Relaxed crystal structures

ZnTi6N4 (Cmcm), relaxed in r2SCAN+rVV10:
{"group": "Cmcm", "cell": {"a": 3.05, "b": 10.183, "c": 15.816}, "sites": [["Zn", "4c", 0, 0.1618, 0.25], ["Ti", "4a", 0, 0, 0], ["Ti", "4c", 0, 0.8601, 0.25], ["Ti", "8f", 0, 0.2787, 0.0793], ["Ti", "8f", 0, 0.464, 0.6476], ["N", "8f", 0, 0.0916, 0.6211], ["N", "8f", 0, 0.3618, 0.5395]]}

CdTi6N4 (Cmcm), relaxed in r2SCAN+rVV10:
{"group": "Cmcm", "cell": {"a": 3.072, "b": 10.369, "c": 16.129}, "sites": [["Cd", "4c", 0, 0.1643, 0.25], ["Ti", "4a", 0, 0, 0], ["Ti", "4c", 0, 0.8746, 0.25], ["Ti", "8f", 0, 0.281, 0.0777], ["Ti", "8f", 0, 0.4675, 0.641], ["N", "8f", 0, 0.0926, 0.6193], ["N", "8f", 0, 0.3611, 0.5386]]}

HgTi6N4 (Cmcm), relaxed in r2SCAN+rVV10:
{"group": "Cmcm", "cell": {"a": 3.081, "b": 10.374, "c": 16.101}, "sites": [["Hg", "4c", 0, 0.164, 0.25], ["Ti", "4a", 0, 0, 0], ["Ti", "4c", 0, 0.8738, 0.25], ["Ti", "8f", 0, 0.2811, 0.0775], ["Ti", "8f", 0, 0.468, 0.6411], ["N", "8f", 0, 0.0932, 0.6196], ["N", "8f", 0, 0.361, 0.5388]]}

CdZr6N4 (Cmcm), relaxed in r2SCAN+rVV10:
{"group": "Cmcm", "cell": {"a": 3.327, "b": 11.175, "c": 17.389}, "sites": [["Cd", "4c", 0, 0.1598, 0.25], ["Zr", "4a", 0, 0, 0], ["Zr", "4c", 0, 0.8637, 0.25], ["Zr", "8f", 0, 0.2788, 0.0789], ["Zr", "8f", 0, 0.4652, 0.6438], ["N", "8f", 0, 0.0946, 0.6194], ["N", "8f", 0, 0.3596, 0.5382]]}

CdZr6N4 (Cmcm), relaxed in PBEsol:
{"group": "Cmcm", "cell": {"a": 3.309, "b": 11.107, "c": 17.291}, "sites": [["Cd", "4c", 0, 0.1584, 0.25], ["Zr", "4a", 0, 0, 0], ["Zr", "4c", 0, 0.8629, 0.25], ["Zr", "8f", 0, 0.2782, 0.0783], ["Zr", "8f", 0, 0.4666, 0.6434], ["N", "8f", 0, 0.0951, 0.6197], ["N", "8f", 0, 0.3602, 0.5385]]}

CdTi6N4 (Cmcm), relaxed in PBEsol:
{"group": "Cmcm", "cell": {"a": 3.055, "b": 10.322, "c": 16.069}, "sites": [["Cd", "4c", 0, 0.1633, 0.25], ["Ti", "4a", 0, 0, 0], ["Ti", "4c", 0, 0.8744, 0.25], ["Ti", "8f", 0, 0.2806, 0.0772], ["Ti", "8f", 0, 0.4682, 0.6406], ["N", "8f", 0, 0.0932, 0.6193], ["N", "8f", 0, 0.3611, 0.5387]]}

ZnZr6N4 (Cmcm), relaxed in r2SCAN+rVV10:
{"group": "Cmcm", "cell": {"a": 3.311, "b": 11.018, "c": 17.1}, "sites": [["Zn", "4c", 0, 0.1587, 0.25], ["Zr", "4a", 0, 0, 0], ["Zr", "4c", 0, 0.8506, 0.25], ["Zr", "8f", 0, 0.2771, 0.08], ["Zr", "8f", 0, 0.4631, 0.6499], ["N", "8f", 0, 0.0938, 0.6207], ["N", "8f", 0, 0.3617, 0.539]]}
